Relaxed crystal structures

MgNi2GaGe (P3m1), relaxed in r2SCAN:
{"group": "P3m1", "cell": {"a": 4.177, "c": 4.726}, "sites": [["Mg", "1a", 0, 0, 0], ["Ni", "1b", "1/3", "2/3", 0.153], ["Ni", "1c", "2/3", "1/3", 0.8414], ["Ga", "1b", "1/3", "2/3", 0.6512], ["Ge", "1c", "2/3", "1/3", 0.3431]]}

Mg4Ni8Ga3Sb2 (P-3m1), no spin, relaxed in r2SCAN:
{"group": "P-3m1", "cell": {"a": 4.148, "c": 17.186}, "sites": [["Ga", "1a", 0, 0, 0], ["Ni", "2d", "1/3", "2/3", 0.0487], ["Mg", "2d", "2/3", "1/3", 0.0981], ["Ni", "2c", 0, 0, 0.1479], ["Ga", "2d", "1/3", "2/3", 0.1962], ["Ni", "2d", "2/3", "1/3", 0.2454], ["Mg", "2c", 0, 0, 0.2978], ["Ni", "2d", "1/3", "2/3", 0.3393], ["Sb", "2d", "2/3", "1/3", 0.3997]]}

MgGaB3 (R-3m), relaxed in r2SCAN:
{"group": "R-3m", "cell": {"a": 3.085, "c": 37.01}, "sites": [["Mg", "6c", 0, 0, 0.0459], ["Ga", "6c", 0, 0, 0.1378], ["B", "6c", 0, 0, 0.3332], ["B", "6c", 0, 0, 0.4282], ["B", "6c", 0, 0, 0.2391]]}

Mg2GaB3 (P-3m1), relaxed in r2SCAN:
{"group": "P-3m1", "cell": {"a": 3.095, "c": 16.867}, "sites": [["B", "2d", "1/3", "2/3", 0.0003], ["Mg", "2c", 0, 0, 0.1021], ["B", "2d", "1/3", "2/3", 0.2066], ["B", "2d", "2/3", "1/3", 0.2071], ["Mg", "2c", 0, 0, 0.3035], ["Ga", "2d", "1/3", "2/3", 0.439]]}

Mg3Ga2AlB6 (P3m1), relaxed in r2SCAN:
{"group": "P3m1", "cell": {"a": 3.084, "c": 16.512}, "sites": [["Mg", "1a", 0, 0, 0], ["B", "1b", "1/3", "2/3", 0.0983], ["B", "1c", "2/3", "1/3", 0.0989], ["Mg", "1a", 0, 0, 0.2046], ["B", "1b", "1/3", "2/3", 0.3098], ["B", "1c", "2/3", "1/3", 0.3089], ["Mg", "1a", 0, 0, 0.4113], ["B", "1b", "1/3", "2/3", 0.5214], ["B", "1c", "2/3", "1/3", 0.5245], ["Al", "1a", 0, 0, 0.6129], ["Ga", "1b", "1/3", "2/3", 0.7396], ["Ga", "1c", "2/3", "1/3", 0.8617]]}

Mg2GaB3 (P3m1), no spin, relaxed in r2SCAN:
{"group": "P3m1", "cell": {"a": 3.098, "c": 33.799}, "sites": [["Mg", "1a", 0, 0, 0], ["B", "1b", "1/3", "2/3", 0.0478], ["B", "1c", "2/3", "1/3", 0.048], ["Mg", "1a", 0, 0, 0.0991], ["B", "1b", "1/3", "2/3", 0.1504], ["B", "1c", "2/3", "1/3", 0.1501], ["Mg", "1a", 0, 0, 0.199], ["Ga", "1b", "1/3", "2/3", 0.267], ["Mg", "1c", "2/3", "1/3", 0.3352], ["B", "1a", 0, 0, 0.3839], ["B", "1b", "1/3", "2/3", 0.3837], ["Mg", "1c", "2/3", "1/3", 0.435], ["B", "1a", 0, 0, 0.4862], ["B", "1b", "1/3", "2/3", 0.4862], ["Mg", "1c", "2/3", "1/3", 0.5349], ["Ga", "1a", 0, 0, 0.603], ["Mg", "1b", "1/3", "2/3", 0.6705], ["B", "1a", 0, 0, 0.7189], ["B", "1c", "2/3", "1/3", 0.7196], ["Mg", "1b", "1/3", "2/3", 0.7694], ["B", "1a", 0, 0, 0.8225], ["B", "1c", "2/3", "1/3", 0.8219], ["Ga", "1b", "1/3", "2/3", 0.87], ["Ga", "1c", "2/3", "1/3", 0.9326]]}

Mg2NbGa2B4 (P-3m1), relaxed in r2SCAN:
{"group": "P-3m1", "cell": {"a": 3.072, "c": 13.494}, "sites": [["Nb", "1a", 0, 0, 0], ["B", "2d", "1/3", "2/3", 0.1257], ["B", "2d", "2/3", "1/3", 0.1282], ["Mg", "2c", 0, 0, 0.2554], ["Ga", "2d", "1/3", "2/3", 0.4241]]}

Mg7Ga4B12 (R3m), no spin, relaxed in r2SCAN:
{"group": "R3m", "cell": {"a": 3.09, "c": 94.308}, "sites": [["Mg", "3a", 0, 0, 0], ["Mg", "3a", 0, 0, 0.0359], ["Mg", "3a", 0, 0, 0.0727], ["Mg", "3a", 0, 0, 0.1098], ["Mg", "3a", 0, 0, 0.1467], ["Mg", "3a", 0, 0, 0.1833], ["Mg", "3a", 0, 0, 0.9315], ["Ga", "3a", 0, 0, 0.2195], ["Ga", "3a", 0, 0, 0.5749], ["Ga", "3a", 0, 0, 0.288], ["Ga", "3a", 0, 0, 0.6426], ["B", "3a", 0, 0, 0.3505], ["B", "3a", 0, 0, 0.684], ["B", "3a", 0, 0, 0.3875], ["B", "3a", 0, 0, 0.7208], ["B", "3a", 0, 0, 0.4246], ["B", "3a", 0, 0, 0.7579], ["B", "3a", 0, 0, 0.4616], ["B", "3a", 0, 0, 0.795], ["B", "3a", 0, 0, 0.4987], ["B", "3a", 0, 0, 0.832], ["B", "3a", 0, 0, 0.5356], ["B", "3a", 0, 0, 0.8692]]}

Mg4Ga3B6 (R-3m), relaxed in r2SCAN:
{"group": "R-3m", "cell": {"a": 3.102, "c": 56.568}, "sites": [["Mg", "6c", 0, 0, 0.0304], ["Mg", "6c", 0, 0, 0.0903], ["Ga", "6c", 0, 0, 0.203], ["Ga", "3b", 0, 0, 0.5], ["B", "6c", 0, 0, 0.3333], ["B", "6c", 0, 0, 0.3949], ["B", "6c", 0, 0, 0.2718]]}

Mg4Ga3B6 (R-3m), relaxed in r2SCAN:
{"group": "R-3m", "cell": {"a": 3.104, "c": 113.002}, "sites": [["Mg", "6c", 0, 0, 0.0291], ["Mg", "6c", 0, 0, 0.0591], ["Mg", "6c", 0, 0, 0.0896], ["Mg", "6c", 0, 0, 0.1195], ["Ga", "6c", 0, 0, 0.3423], ["Ga", "6c", 0, 0, 0.4729], ["Ga", "6c", 0, 0, 0.1758], ["B", "6c", 0, 0, 0.3769], ["B", "6c", 0, 0, 0.2898], ["B", "6c", 0, 0, 0.4077], ["B", "6c", 0, 0, 0.259], ["B", "6c", 0, 0, 0.4385], ["B", "6c", 0, 0, 0.2281]]}

Mg4Ga3B6 (Pmmm), relaxed in r2SCAN:
{"group": "Pmmm", "cell": {"a": 3.074, "b": 10.661, "c": 20.385}, "sites": [["Mg", "2q", 0, 0, 0.085], ["Mg", "2r", 0, 0.5, 0.0851], ["Mg", "4v", 0.5, 0.2504, 0.0849], ["Mg", "2q", 0, 0, 0.2489], ["Mg", "2r", 0, 0.5, 0.2525], ["Mg", "4v", 0.5, 0.2521, 0.2542], ["Ga", "2q", 0, 0, 0.3786], ["Ga", "4u", 0, 0.3379, 0.3664], ["Ga", "4v", 0.5, 0.1788, 0.439], ["Ga", "2t", 0.5, 0.5, 0.4388], ["B", "2m", 0, 0.1671, 0], ["B", "2m", 0, 0.3331, 0], ["B", "2o", 0.5, 0.0831, 0], ["B", "2o", 0.5, 0.4171, 0], ["B", "4u", 0, 0.1677, 0.1718], ["B", "4u", 0, 0.3335, 0.171], ["B", "4v", 0.5, 0.0841, 0.1718], ["B", "4v", 0.5, 0.4162, 0.1718]]}
